Relaxed structures: amorphous SiO2/HfO2 with an oxide layer of 50% Cs and 50% Zr

Each slab has the added oxide between SiO2 below and HfO2 above. Learned potentials melted, quenched and relaxed it. DFT then relaxed only its middle, for up to 12 steps.

A slab (Cs4Hf24O106Si24Zr4), relaxed in r2SCAN:
162
Lattice="10.5 0 0 0 10.5 0 0 0 30" pbc="T T F"
O 4.412 6.795 5.264
O 7.144 5.593 5.365
O 6.762 8.245 5.403
O 9.366 8.758 5.412
O 7.743 0.365 5.598
O 1.712 7.989 5.594
O 9.973 4.476 5.846
O 1.966 5.513 5.8
Si 6.051 6.814 5.779
Si 2.872 6.86 5.984
Si 7.913 9.271 5.992
O 7.751 3.126 6.143
Si 8.308 4.665 6.169
Si 0.274 8.526 6.232
O 5.55 1.588 6.273
Si 7.18 1.645 6.473
Si 0.908 4.649 6.705
O 0.64 10.018 6.723
O 3.124 0.401 6.824
O 1.903 3.441 7.229
Si 4.538 0.977 7.391
O 5.881 6.712 7.391
O 10.245 7.582 7.431
O 8.402 5.485 7.566
O 3.268 7.054 7.562
O 7.734 9.245 7.641
Si 1.796 0.036 7.694
O 4.245 4.676 7.766
O 7.498 1.3 8.051
O 0.429 5.288 8.138
Si 4.544 6.226 8.149
Si 3.195 3.532 8.241
Si 9.655 6.299 8.216
O 5.365 10.351 8.242
O 4.045 2.17 8.349
O 1.057 1.199 8.588
Si 6.973 10.341 8.6
O 2.264 9.379 8.739
O 2.472 3.299 9.723
O 4.687 6.499 9.736
O 9.174 6.627 9.704
Si 1.615 1.889 9.994
O 7.251 10.133 10.143
Si 2.364 9.511 10.33
O 2.482 0.64 10.685
O 0.999 8.861 10.837
O 3.618 8.689 10.903
O 0.496 2.345 11.04
O 8.542 1.672 11.146
O 9.314 4.378 11.092
Si 9.095 5.989 11.193
Si 4.17 7.146 11.204
Si 8.089 0.134 11.446
Si 9.581 2.846 11.678
O 9.226 9.514 11.726
Cs 4.917 3.7 11.802
O 7.674 6.26 11.909
O 3.259 6.137 11.966
O 10.135 6.917 12.034
Si 10.489 8.526 12.035
O 5.484 7.549 12.133
O 7.071 0.103 12.704
Si 6.731 7.022 13.004
O 9.48 2.949 13.253
O 0.724 8.772 13.422
Cs 3.75 10.149 13.677
O 7.388 8.259 13.839
O 6.375 5.873 14.104
Si 7.449 9.884 14.151
Cs 1.484 5.823 14.431
O 0.648 1.118 14.579
O 6.652 2.666 14.574
O 8.918 10.384 14.586
Zr 9.504 1.978 15.108
Hf 7.202 4.418 15.221
Hf 0.616 9.681 15.199
O 6.266 10.33 15.168
O 9.056 4.174 15.584
O 2.09 8.362 15.945
Hf 6.119 1.587 16.221
O 4.088 1.517 16.268
O 10.044 8.784 16.55
O 1.62 0.256 16.748
O 8.012 1.337 16.702
O 6.333 3.788 16.872
O 10.206 2.394 16.986
Cs 5.415 7.541 17.081
Si 3.042 0.887 17.346
O 8.662 6.186 17.467
Zr 9.703 4.372 17.754
Hf 1.873 8.942 17.874
O 3.647 9.955 17.853
O 1.008 4.923 18.062
Hf 9.294 7.929 18.154
O 8.092 9.654 18.221
Hf 9.373 0.93 18.285
Si 6.521 3.636 18.533
O 2.631 1.857 18.55
O 5.768 2.195 18.765
O 8.103 3.321 18.794
O 0.645 7.42 18.828
O 0.235 9.931 18.818
O 5.859 4.983 19.083
O 5.73 9.055 19.423
O 0.077 2.166 19.489
O 9.668 4.821 19.903
O 2.55 8.752 19.94
Hf 1.155 5.587 20
O 3.109 5.801 19.983
O 8.422 1.031 20.108
Zr 7.477 9.681 20.15
O 9.013 8.351 20.25
Hf 2.045 1.921 20.445
Hf 0.507 8.921 20.683
O 3.617 0.585 20.806
Hf 5.129 1.981 20.782
Zr 9.413 3.027 20.77
O 3.61 3.252 20.757
Hf 4.799 5.322 20.795
Hf 4.348 9.107 20.804
O 0.957 3.642 21.245
O 5.413 7.2 21.241
O 0.978 0.285 21.318
O 6.186 3.65 21.324
O 6.078 0.166 21.35
O 0.912 7.095 21.354
O 4.795 1.962 22.948
O 10.049 1.96 22.924
O 4.794 5.461 22.946
O 10.048 5.459 22.923
O 4.794 8.96 22.947
O 10.047 8.96 22.924
O 2.077 1.954 23.133
O 7.322 1.963 23.131
O 2.076 5.456 23.13
O 7.321 5.46 23.132
O 2.077 8.956 23.133
O 7.319 8.961 23.134
Hf 0.963 0.205 23.411
Hf 6.207 0.212 23.428
Hf 0.962 3.705 23.409
Hf 6.207 3.711 23.429
Hf 0.962 7.206 23.409
Hf 6.207 7.21 23.429
Hf 3.542 1.954 24.53
Hf 8.799 1.96 24.511
Hf 3.541 5.455 24.528
Hf 8.799 5.459 24.511
Hf 3.542 8.955 24.53
Hf 8.798 8.96 24.511
O 4.837 0.209 24.903
O 7.651 0.213 24.946
O 10.09 0.21 24.879
O 2.394 3.705 24.946
O 4.838 3.709 24.905
O 7.653 3.712 24.947
O 10.093 3.707 24.879
O 2.394 7.205 24.947
O 4.838 7.207 24.904
O 7.652 7.21 24.945
O 10.091 7.21 24.878
O 2.394 0.205 24.951

A slab (Cs4Hf24O106Si24Zr4), relaxed in r2SCAN:
162
Lattice="10.5 0 0 0 10.5 0 0 0 30" pbc="T T F"
O 4.008 6.889 5.451
O 0.987 2.714 5.589
O 1.86 5.415 5.577
O 1.375 8.033 5.635
O 0.278 0.039 5.781
O 5.607 4.732 5.821
O 6.736 7.254 5.836
Si 2.464 6.873 6.048
O 9.162 8.438 5.989
Si 5.41 6.345 6.145
O 5.872 1.86 6.172
Si 0.933 4.253 6.21
O 9.908 4.815 6.316
Si 0.179 8.973 6.288
Si 1.073 1.298 6.44
O 6.916 9.828 6.434
Si 6.163 3.413 6.638
Si 7.649 8.38 6.626
O 2.594 0.757 6.662
O 7.766 3.491 6.657
Si 6.219 0.589 7.169
Si 8.824 4.387 7.456
O 1.383 4.031 7.74
O 5.21 6.527 7.744
O 2.664 7.051 7.668
O 4.829 0.07 7.865
O 0.377 8.959 7.886
O 0.527 1.597 7.97
Si 3.307 0.58 8.117
O 5.564 3.476 8.139
O 8.032 5.595 8.136
O 7.77 8.082 8.237
O 7.292 1.156 8.281
Si 3.836 6.4 8.595
O 3.392 2.081 8.739
Si 0.557 3.048 8.719
O 9.531 3.603 8.697
O 3.46 4.846 8.717
Si 4.21 3.451 9.003
O 2.446 10.055 9.079
Si 7.658 6.76 9.18
Si 0.889 9.608 9.324
Si 7.628 0.744 9.874
O 4.035 7.253 9.957
O 0.302 0.363 10.139
O 6.385 6.365 10.117
O 8.301 9.758 10.246
O 0.752 2.859 10.318
O 8.828 7.033 10.251
O 0.334 8.494 10.392
O 6.146 1.028 10.481
O 8.714 1.802 10.479
O 4.75 3.391 10.52
Si 9.221 8.507 10.865
Si 10.276 1.631 10.955
Si 5.293 7.16 11.099
Cs 1.613 5.796 11.321
Si 5.366 2.138 11.366
O 6.079 8.311 11.868
O 4.103 1.512 12.148
O 4.481 6.292 12.23
O 9.072 8.287 12.446
O 10.364 1.578 12.534
O 6.425 2.723 12.453
Cs 8.159 5.017 12.742
O 6.643 0.216 13.159
Si 3.713 1.792 13.714
Si 6.553 1.685 13.764
O 2.725 3.057 13.818
Si 4.334 6.839 13.809
O 3.564 8.303 13.803
Hf 6.936 8.827 13.852
O 1.124 9.229 14.007
O 0.541 6.05 14.079
O 3.054 0.435 14.242
O 5.827 7.069 14.326
Zr 10.158 7.849 14.267
Zr 9.646 1.132 14.4
O 5.133 2.013 14.537
Si 2.63 9.411 14.531
O 8.803 9.876 14.488
O 7.872 2.15 14.577
O 3.411 5.778 14.581
Zr 1.825 4.503 14.879
O 8.249 7.451 15.059
O 0.122 3.312 15.206
O 5.91 9.55 15.439
O 0.223 0.801 16.018
O 10.479 8.154 16.225
O 2.757 9.311 16.204
Cs 6.815 4.434 16.384
O 2.299 3.908 16.745
Hf 8.47 8.036 17.041
Zr 4.817 9.441 17.036
Hf 0.375 2.785 17.136
Hf 0.767 9.696 17.256
O 6.519 8.375 17.782
O 9.21 3.212 17.947
O 4.838 0.59 18.095
O 9.41 9.486 18.06
O 0.9 1.058 18.288
O 9.024 6.755 18.347
O 0.766 4.423 18.539
O 4.75 4.501 18.477
Hf 2.762 4.379 18.794
O 4.166 8.33 18.775
O 1.224 8.419 18.859
Cs 7.939 1.141 19.557
O 7.651 4.522 19.571
O 2.767 2.526 19.725
Hf 9.656 4.544 19.723
O 2.729 6.094 19.817
Hf 6.086 8.25 19.813
Hf 9.756 8.154 19.901
Hf 4.287 1.067 19.975
Hf 5.845 4.563 20.086
Hf 2.741 8.034 20.077
O 7.907 8.697 20.062
Hf 1.155 1.143 20.218
O 2.72 10.313 20.227
O 5.431 2.673 20.614
O 10.496 2.836 20.59
O 10.351 6.332 20.592
O 5.568 6.487 20.605
O 0.047 9.966 20.635
O 5.423 9.952 20.619
O 9.19 1.119 22.244
O 9.193 4.62 22.241
O 9.189 8.129 22.242
O 3.939 1.115 22.256
O 3.939 4.614 22.256
O 3.935 8.122 22.256
O 1.221 1.119 22.447
O 6.467 1.117 22.45
O 1.222 4.617 22.444
O 6.467 4.62 22.442
O 1.218 8.121 22.449
O 6.465 8.12 22.443
Hf 0.107 2.867 22.727
Hf 5.354 2.867 22.736
Hf 0.108 6.369 22.725
Hf 5.353 6.368 22.737
Hf 0.105 9.871 22.729
Hf 5.351 9.868 22.739
Hf 2.691 1.116 23.842
Hf 7.945 1.117 23.832
Hf 2.69 4.614 23.84
Hf 7.943 4.62 23.826
Hf 2.689 8.118 23.843
Hf 7.942 8.12 23.828
O 3.987 2.864 24.212
O 9.238 2.87 24.198
O 3.988 6.367 24.212
O 9.24 6.372 24.195
O 3.987 9.867 24.217
O 9.238 9.871 24.205
O 1.543 2.869 24.263
O 6.798 2.872 24.258
O 1.546 6.366 24.258
O 6.799 6.37 24.256
O 1.543 9.869 24.263
O 6.797 9.866 24.261

A slab (Cs4Hf24O106Si24Zr4), relaxed in r2SCAN:
162
Lattice="10.5 0 0 0 10.5 0 0 0 30" pbc="T T F"
O 7.545 0.778 5.298
O 10.329 0.141 5.415
O 1.851 8.677 5.526
O 4.796 1.503 5.642
O 2.401 5.958 5.744
O 2.276 0.732 5.792
O 6.737 3.185 5.81
Si 8.825 0.057 6.027
O 4.416 7.71 6.027
O 8.548 8.969 6.022
Si 6.364 1.635 6.055
Si 1.202 10.078 6.12
O 6.147 5.694 6.222
Si 2.773 7.508 6.18
O 2.776 3.269 6.302
Si 3.366 1.736 6.409
Si 2.027 4.667 6.712
O 0.393 4.509 6.758
Si 6.69 4.343 6.923
O 9.346 6.672 6.963
Si 5.548 6.995 6.984
Si 8.456 7.984 7.288
O 8.212 4.478 7.466
O 6.854 7.806 7.496
O 8.913 0.657 7.559
O 6.475 1.238 7.638
Si 9.656 5.201 7.574
O 0.888 9.844 7.71
O 2.497 7.604 7.779
O 3.584 1.217 7.925
O 5.593 3.934 8.065
O 2.55 5.073 8.2
O 4.798 6.534 8.344
Si 7.773 1.135 8.621
O 9.142 8.653 8.592
Si 3.217 6.475 8.69
Si 0.05 9.358 9.012
O 10.115 5.268 9.121
Si 4.082 0.896 9.398
O 8.165 2.379 9.548
Si 5.292 3.593 9.638
O 4.824 9.938 9.581
O 7.407 10.448 9.662
O 5.205 1.976 9.863
O 0.868 8.253 9.892
O 10.23 0.055 10.066
O 3.871 4.079 10.218
Si 6.246 9.523 10.19
O 2.74 0.926 10.262
O 3.14 6.699 10.261
O 6.542 4.166 10.492
Si 10.374 4.915 10.655
O 1.216 4.023 10.775
Si 7.795 3.215 10.922
O 6.563 8.311 11.069
O 9.124 4.079 11.27
Si 2.725 3.971 11.377
Si 0.681 7.765 11.444
O 10.497 6.29 11.478
Si 10.235 10.454 11.709
Si 2.575 1.043 11.879
Si 3.315 6.729 11.902
O 10.257 8.887 12.141
O 1.034 0.751 12.246
O 7.286 2.42 12.217
O 2.856 2.617 12.242
O 2.047 7.672 12.292
O 8.988 0.655 12.355
O 2.919 5.208 12.378
O 3.622 0.088 12.563
O 4.673 7.09 12.556
O 6.577 10.468 13.111
Si 7.681 1.137 13.233
Zr 6.252 8.32 13.275
Cs 0.104 3.386 13.98
O 7.54 7.276 14.008
Cs 6.307 4.548 14.298
Zr 4.332 0.169 14.473
O 8.156 1.688 14.64
O 5.059 8.867 14.799
O 5.093 1.901 14.928
O 2.753 0.381 15.612
Cs 3.569 6.821 16.258
O 10.399 1.9 16.352
Cs 10.121 8.587 16.506
O 6.656 0.446 16.795
Hf 8.373 1.677 16.848
O 3.348 3.031 16.907
O 6.882 3.177 16.895
Zr 1.789 1.641 16.957
Hf 5.237 1.974 16.952
O 8.628 0.316 18.306
O 4.631 0.501 18.335
O 1.778 0.298 18.383
O 5.085 5.41 18.448
O 1.983 8.065 18.408
O 8.143 8.101 18.386
O 1.551 5.339 18.458
O 8.653 5.384 18.529
O 8.756 2.849 18.558
O 5.025 8.36 18.553
Zr 6.861 9.558 18.623
O 1.434 2.84 18.669
O 5.147 2.971 18.789
Hf 3.316 4.228 18.939
Hf 6.892 4.289 18.943
Hf 10.337 4.293 19.045
Hf 3.292 9.47 19.001
Hf 8.611 7.02 20.048
O 6.757 0.486 20.11
Hf 8.665 1.476 20.14
Hf 1.527 6.942 20.051
Hf 5.121 6.892 20.067
Hf 1.461 1.445 20.22
Hf 4.981 1.543 20.212
O 3.337 5.757 20.252
O 6.837 5.773 20.284
O 10.317 0.462 20.421
O 10.352 5.695 20.394
O 3.279 0.398 20.512
O 3.309 2.997 20.538
O 10.33 8.136 20.518
O 6.809 8.302 20.545
O 6.946 3.03 20.552
O 10.3 2.99 20.615
O 3.331 8.242 20.611
O 1.577 1.85 22.243
O 5.078 1.849 22.241
O 8.58 1.851 22.239
O 1.57 7.101 22.236
O 5.079 7.1 22.236
O 8.589 7.101 22.236
O 1.575 4.376 22.432
O 5.077 4.375 22.433
O 8.578 4.377 22.428
O 1.577 9.628 22.43
O 5.078 9.625 22.432
O 8.58 9.628 22.427
Hf 3.325 3.26 22.726
Hf 6.828 3.261 22.723
Hf 10.326 3.259 22.724
Hf 3.325 8.514 22.719
Hf 6.831 8.512 22.718
Hf 10.328 8.509 22.721
Hf 1.577 0.594 23.825
Hf 5.079 0.597 23.823
Hf 8.58 0.595 23.821
Hf 1.575 5.848 23.82
Hf 5.078 5.847 23.819
Hf 8.579 5.847 23.819
O 3.328 1.89 24.198
O 6.83 1.889 24.194
O 10.324 1.887 24.197
O 3.326 4.701 24.248
O 6.828 4.699 24.246
O 10.325 4.696 24.248
O 3.324 7.14 24.187
O 6.83 7.14 24.188
O 10.328 7.139 24.199
O 3.327 9.948 24.247
O 6.829 9.948 24.246
O 10.328 9.944 24.248

A slab (Cs4Hf24O106Si24Zr4), relaxed in r2SCAN:
162
Lattice="10.5 0 0 0 10.5 0 0 0 30" pbc="T T F"
O 6.318 6.711 5.327
O 3.939 5.173 5.35
O 8.316 8.392 5.506
O 9.181 1.003 5.647
O 1.421 1.264 5.581
O 1.202 4.577 5.646
O 3.978 0.631 5.782
O 8.992 4.563 5.844
O 5.67 9.144 5.814
O 0.269 9.429 5.782
O 10.44 6.802 5.854
O 6.534 1.057 6.006
Si 5.37 5.598 6.019
Si 6.825 8.054 6.089
Si 0.126 0.5 6.165
O 6.305 4.277 6.176
Si 2.709 4.539 6.238
Si 9.786 8.22 6.212
Si 10.389 5.257 6.327
Si 5.329 0.082 6.457
Si 2.78 1.459 6.45
O 3.137 3.019 6.535
Si 7.97 1.132 6.729
Si 7.769 4.099 6.834
O 8.038 2.604 7.364
O 4.993 6.322 7.42
O 2.613 5.385 7.622
O 7.034 8.044 7.718
O 0.086 0.824 7.777
O 9.595 8.329 7.828
O 8.042 10.459 7.841
O 2.591 0.856 7.951
O 10.423 5.112 7.961
O 5.168 0.045 8.08
O 7.86 4.992 8.184
Si 8.206 8.943 8.406
Si 3.793 6.082 8.463
Si 1.27 0.757 8.878
Si 9.235 4.966 9.053
O 3.063 7.44 9.055
O 1.584 9.759 9.512
O 9.45 3.49 9.64
Si 5.055 0.14 9.67
O 4.317 5.297 9.756
O 6.251 3.398 9.925
O 0.923 1.803 10.015
Si 2.721 8.711 10.037
O 8.329 8.755 9.997
O 6.589 0.125 10.177
O 4.17 9.431 10.226
O 9.124 5.961 10.319
O 4.445 1.497 10.367
Si 5.559 4.729 10.587
Si 10.083 2.458 10.688
O 8.921 1.319 10.857
Si 5.505 2.482 11.085
O 6.569 5.852 11.059
Si 7.548 0.676 11.377
O 2.286 8.214 11.525
Si 8.12 5.889 11.635
Si 8.727 8.7 11.579
O 4.869 3.825 11.819
O 10.307 8.777 11.772
O 0.063 3.17 12.018
O 6.55 1.754 12.09
Cs 2.181 5.304 12.348
O 8.175 7.363 12.299
O 7.945 9.929 12.319
Si 1.186 8.798 12.644
O 8.399 4.755 12.684
O 1.531 10.392 12.848
O 9.885 1.236 13.831
Zr 9.613 3.489 13.834
O 1.252 8.026 14.017
Si 0.943 0.783 14.076
O 1.847 2.039 14.524
O 0.452 4.734 14.538
Cs 4.211 9.098 14.688
Cs 5.049 2.674 14.783
O 8.051 2.877 14.827
O 6.527 0.228 14.961
Zr 8.237 0.85 15.291
O 0.955 10.441 15.493
Cs 7.591 6.737 16.291
O 10.483 6.759 16.253
Hf 0.961 5.043 16.42
O 9.053 9.646 16.364
Zr 0.425 8.643 16.487
Zr 1.689 1.697 16.625
O 0.05 3.047 16.57
O 3.222 0.383 16.769
O 2.863 3.364 16.814
O 2.659 6.093 16.84
O 8.267 1.503 17.208
O 1.927 8.748 17.919
O 0.166 1.067 18.206
O 5.085 5.006 18.247
O 5.133 1.461 18.322
Hf 9.268 2.99 18.319
O 10.48 4.847 18.252
O 4.6 8.307 18.394
O 9.945 8.591 18.371
Hf 8.894 10.369 18.39
Hf 3.972 3.191 18.5
Hf 3.546 6.44 18.533
Hf 3.515 10.156 18.567
O 7.732 4.12 18.776
O 2.582 1.754 18.942
O 7.119 9.819 19.158
O 2.743 4.526 19.38
O 7.22 6.842 19.447
O 8.257 1.591 19.622
Hf 6.378 5.068 19.836
O 2.099 6.853 19.828
Hf 0.801 8.413 19.829
Hf 6.312 1.254 19.896
Hf 6.013 8.297 19.918
Hf 1.004 1.2 20.031
Hf 0.895 5.123 19.975
O 2.172 10.015 20.103
O 10.494 3.111 20.246
O 5.262 3.143 20.322
O 4.847 6.583 20.423
O 4.919 10.188 20.385
O 10.096 10.168 20.4
O 10.205 6.696 20.486
O 0.894 1.386 22.06
O 6.145 1.387 22.062
O 0.895 4.896 22.058
O 6.145 4.892 22.062
O 0.897 8.393 22.059
O 6.146 8.393 22.062
O 3.618 1.396 22.256
O 8.867 1.397 22.256
O 3.618 4.896 22.257
O 8.866 4.896 22.254
O 3.618 8.395 22.255
O 8.869 8.394 22.255
Hf 4.732 3.146 22.548
Hf 9.981 3.147 22.545
Hf 4.733 6.647 22.545
Hf 9.983 6.646 22.543
Hf 4.733 10.145 22.545
Hf 9.983 10.146 22.543
Hf 2.147 1.393 23.644
Hf 7.398 1.393 23.646
Hf 2.146 4.895 23.644
Hf 7.398 4.895 23.646
Hf 2.147 8.394 23.644
Hf 7.399 8.394 23.645
O 0.855 3.147 24.014
O 6.104 3.145 24.02
O 0.854 6.647 24.016
O 6.104 6.649 24.018
O 0.854 10.145 24.016
O 6.105 10.146 24.018
O 3.295 3.145 24.072
O 8.546 3.146 24.072
O 3.295 6.644 24.07
O 8.546 6.643 24.07
O 3.295 10.145 24.069
O 8.546 10.144 24.068

A slab (Cs4Hf24O106Si24Zr4), relaxed in r2SCAN:
162
Lattice="10.5 0 0 0 10.5 0 0 0 30" pbc="T T F"
O 1.486 5.811 5.201
O 1.448 0.438 5.494
O 2.027 2.975 5.457
O 0.643 8.482 5.557
O 9.312 0.175 5.875
O 3.98 1.221 5.872
Si 1.259 4.335 5.914
O 6.756 0.891 6.037
O 10.128 4.132 5.953
Si 1.515 7.2 6.11
O 5.111 9.277 6.118
Si 0.287 9.986 6.117
Si 2.407 1.551 6.19
O 3.102 7.544 6.323
Si 5.26 0.381 6.443
Si 8.188 0.898 6.849
Si 4.492 8.036 7.001
O 7.865 5.227 7.13
O 8.543 2.497 7.176
Si 9.067 4.085 7.209
O 5.612 6.841 7.197
O 1.867 4.511 7.417
O 0.76 6.857 7.516
O 0.387 9.993 7.74
O 2.063 1.444 7.821
O 5.217 0.581 8.043
Si 6.961 6.324 7.996
O 8.077 10.421 8.195
Si 0.943 5.465 8.337
O 7.754 7.709 8.428
O 10.018 4.666 8.46
O 4.125 8.691 8.458
Si 0.948 0.635 8.741
O 10.417 1.882 9.016
Si 7.724 9.151 9.157
Si 4.861 9.972 9.151
O 6.587 5.484 9.326
O 6.254 9.343 9.73
O 8.182 3.358 9.839
O 1.498 5.764 9.829
Cs 3.533 2.813 9.986
O 1.372 10.477 10.127
Si 9.459 2.406 10.209
O 4.09 0.104 10.344
Si 7.283 4.572 10.466
O 8.661 9.056 10.473
O 8.875 1.086 10.876
O 1.935 8.036 11.213
O 10.377 3.179 11.302
O 6.021 3.954 11.262
Si 1.456 6.497 11.307
O 8.175 5.483 11.441
Si 1.561 9.645 11.573
Si 9.048 10.15 11.603
O 10.464 6.588 11.924
O 10.489 9.723 12.141
O 2.372 5.489 12.263
Si 9.176 5.926 12.633
Cs 5.058 9.055 12.646
O 2.464 10.195 12.717
Si 5.763 3.659 12.845
O 8.005 10.418 12.842
Si 10.378 3.222 12.925
O 4.114 3.479 12.945
O 6.673 2.319 13.125
O 1.462 3.195 13.343
Si 2.72 4.287 13.343
O 9.755 4.62 13.427
O 9.413 2.057 13.535
Si 7.907 1.358 13.64
O 6.218 4.902 13.728
O 8.441 6.798 13.77
O 2.888 4.819 14.84
O 7.538 0.977 15.135
Zr 7.067 6.085 15.129
Cs 1.994 0.688 15.291
O 5.639 7.415 15.531
O 8.254 4.686 16.079
Cs 0.238 6.514 16.228
O 5.748 4.458 16.399
Zr 3.732 4.581 16.678
O 5.178 10.056 16.748
Zr 6.755 0.691 16.919
Si 7.165 4.145 17.13
O 7.446 6.733 17.247
O 3.002 2.879 17.269
Zr 5.935 8.228 17.32
O 7.559 2.598 17.386
O 3.028 6.253 17.355
O 7.694 9.553 17.389
O 6.974 4.543 18.747
O 1.699 0.893 19.037
O 4.253 4.512 19.018
O 4.42 8.159 18.966
O 6.9 0.909 19.094
O 1.711 4.538 19.128
O 9.462 7.995 19.125
O 1.798 8.065 19.129
O 4.187 0.967 19.215
O 9.399 1 19.172
O 9.389 4.487 19.156
Hf 2.856 2.687 19.299
Hf 8.15 6.314 19.312
O 6.941 8.055 19.268
Hf 8.219 2.704 19.446
Hf 2.844 6.249 19.369
Hf 8.169 9.732 19.503
Hf 2.883 9.778 19.533
Hf 0.322 0.992 20.637
Hf 0.299 4.516 20.633
Hf 5.486 4.499 20.605
Hf 5.539 1.014 20.672
O 6.682 2.818 20.748
O 6.682 6.151 20.749
Hf 0.313 7.992 20.651
Hf 5.544 8.006 20.716
O 1.401 2.722 20.796
O 1.401 6.27 20.884
O 4.155 6.294 21.036
O 1.461 9.766 20.97
O 6.687 9.782 20.973
O 9.406 2.742 21.118
O 4.149 2.798 21.064
O 9.38 6.284 21.07
O 4.152 9.694 21.127
O 9.439 9.737 21.112
O 0.038 1.014 22.767
O 5.291 1.005 22.779
O 0.04 4.512 22.771
O 5.295 4.507 22.777
O 0.043 8.009 22.772
O 5.295 7.999 22.782
O 2.764 1 22.963
O 8.011 1.015 22.971
O 2.765 4.499 22.965
O 8.013 4.517 22.976
O 2.769 7.998 22.97
O 8.013 8.011 22.974
Hf 3.881 2.751 23.256
Hf 9.126 2.764 23.256
Hf 3.883 6.248 23.26
Hf 9.128 6.263 23.26
Hf 3.881 9.751 23.262
Hf 9.126 9.764 23.254
Hf 1.291 1.002 24.351
Hf 6.543 1.01 24.365
Hf 1.292 4.5 24.355
Hf 6.542 4.51 24.367
Hf 1.293 8 24.356
Hf 6.544 8.007 24.369
O 5.248 2.759 24.734
O 10.499 2.76 24.727
O 5.245 6.251 24.742
O 10.497 6.258 24.733
O 5.245 9.757 24.74
O 10.495 9.764 24.725
O 2.44 2.748 24.778
O 7.691 2.761 24.787
O 2.438 6.247 24.779
O 7.69 6.263 24.793
O 2.436 9.75 24.779
O 7.688 9.761 24.784

A slab (Cs4Hf24O106Si24Zr4), relaxed in r2SCAN:
162
Lattice="10.5 0 0 0 10.5 0 0 0 30" pbc="T T F"
O 3.78 10.468 5.332
O 1.109 0.936 5.411
O 9.047 0.356 5.622
O 6.567 9.819 5.591
O 8.426 7.992 5.749
Si 2.573 0.771 6.092
Si 8.095 9.594 6.123
Si 10.237 1.318 6.246
O 6.473 6.124 6.248
O 10.096 2.97 6.256
Si 5.128 10.182 6.256
O 3.135 2.263 6.43
O 8.878 5.301 6.495
Si 7.968 6.648 6.605
O 5.051 3.951 6.776
O 5.435 1.147 6.938
O 4.681 8.892 7.141
Si 4.541 2.48 7.226
Si 9.962 4.317 7.218
Si 5.628 5.337 7.399
O 0.673 5.413 7.498
O 2.347 10.496 7.527
O 8.275 9.634 7.736
O 10.433 0.871 7.801
O 2.32 7.533 7.916
O 4.578 6.407 8.006
O 7.896 7.128 8.174
Si 3.906 7.888 8.155
Si 0.96 6.769 8.392
O 10.276 7.886 8.379
Si 1.273 0.52 8.632
O 6.603 4.826 8.597
O 9.624 3.639 8.665
Si 8.754 8.41 8.688
O 4.354 2.448 8.833
O 1.828 1.881 9.274
O 2.564 4.321 9.598
O 4.096 8.605 9.587
Si 3.055 2.811 9.699
O 1.002 10.067 9.916
O 1.226 6.388 9.968
Si 9.364 4.39 10.125
Si 6.533 4.675 10.2
O 9.052 5.99 10.225
O 8.564 8.522 10.299
O 6.169 6.233 10.525
O 7.92 3.863 10.659
Si 1.65 5.035 10.768
O 5.386 3.859 10.946
O 0.227 4.179 11.001
Si 4.004 9.041 11.124
O 3.326 2.558 11.288
Si 8.768 7.195 11.285
O 4.268 0.139 11.409
Si 1.274 9.866 11.521
O 2.486 8.768 11.654
O 5.227 8.361 11.897
Si 5.96 6.92 11.974
O 2.522 5.034 12.116
Si 3.36 1.225 12.21
O 1.849 0.702 12.268
O 7.523 7.117 12.336
O 9.993 7.184 12.33
O 10.431 9.624 12.341
Cs 7.374 0.886 12.675
Zr 4.402 4.145 12.661
O 5.041 6.02 12.903
O 6.475 3.783 13.523
Si 10.146 8.409 13.459
O 3.944 1.838 13.568
O 8.714 8.792 14.114
O 0.773 8.115 14.486
Cs 10.191 5.001 14.554
O 4.396 4.204 14.805
Si 6.049 4.177 15.014
Cs 3.091 6.765 15.206
O 5.779 8.625 15.395
Zr 3.966 2.289 15.686
O 6.577 5.513 15.733
O 2.101 3.189 15.792
Zr 7.63 8.893 15.813
O 8.054 0.395 15.871
Cs 0.527 0.344 16
O 6.099 2.905 16.042
O 5.018 0.626 16.177
O 8.159 7.267 16.844
Hf 4.687 9.211 17.031
Hf 6.858 1.294 17.144
O 8.569 4.637 17.105
Si 7.467 5.834 17.09
O 2.638 9.179 17.129
O 3.246 1.817 17.542
Zr 2.078 3.628 17.762
O 3.622 4.829 17.857
O 4.748 7.438 17.854
O 6.592 9.771 17.876
O 0.718 5.062 18.326
O 8.188 2.137 18.465
O 0.361 2.501 18.491
O 6.58 5.757 18.474
O 0.184 9.27 18.695
O 5.703 2.06 18.757
Hf 9.324 3.902 18.798
Hf 2.147 9.013 18.998
O 4.265 9.772 19.056
Hf 4.372 6.056 19.207
Hf 3.901 1.367 19.404
O 9.163 5.843 19.602
O 2.427 7.009 19.599
O 2.755 2.981 19.819
O 2.16 0.391 19.898
O 7.762 8.035 20.121
Hf 6.13 9.303 20.063
O 7.729 0.149 20.239
Hf 0.637 5.969 20.15
Hf 9.388 9.341 20.184
Hf 1.016 2.064 20.335
Hf 7.02 2.054 20.264
O 7.905 3.873 20.373
Hf 7.237 5.89 20.41
O 5.331 4.747 20.531
O 0.151 4.007 20.732
O 5.296 7.513 20.681
O 10.203 0.628 20.83
O 5.304 0.725 20.834
O 10.455 7.731 20.842
O 1.249 2.376 22.408
O 6.502 2.376 22.414
O 1.252 5.872 22.406
O 6.502 5.877 22.415
O 1.251 9.373 22.408
O 6.505 9.373 22.413
O 3.977 2.378 22.61
O 9.222 2.377 22.602
O 3.975 5.879 22.609
O 9.225 5.88 22.601
O 3.974 9.38 22.61
O 9.226 9.377 22.602
Hf 5.09 0.629 22.901
Hf 10.34 0.629 22.89
Hf 5.091 4.13 22.899
Hf 10.339 4.128 22.888
Hf 5.089 7.63 22.9
Hf 10.341 7.628 22.889
Hf 2.503 2.377 23.994
Hf 7.756 2.375 23.996
Hf 2.503 5.875 23.995
Hf 7.758 5.878 23.996
Hf 2.501 9.377 23.996
Hf 7.758 9.374 23.996
O 1.21 0.627 24.363
O 3.65 0.628 24.425
O 6.464 0.627 24.371
O 8.906 0.626 24.417
O 1.21 4.128 24.362
O 3.651 4.128 24.422
O 6.463 4.13 24.371
O 8.904 4.128 24.415
O 1.209 7.628 24.363
O 3.649 7.628 24.423
O 6.463 7.632 24.37
O 8.906 7.626 24.419
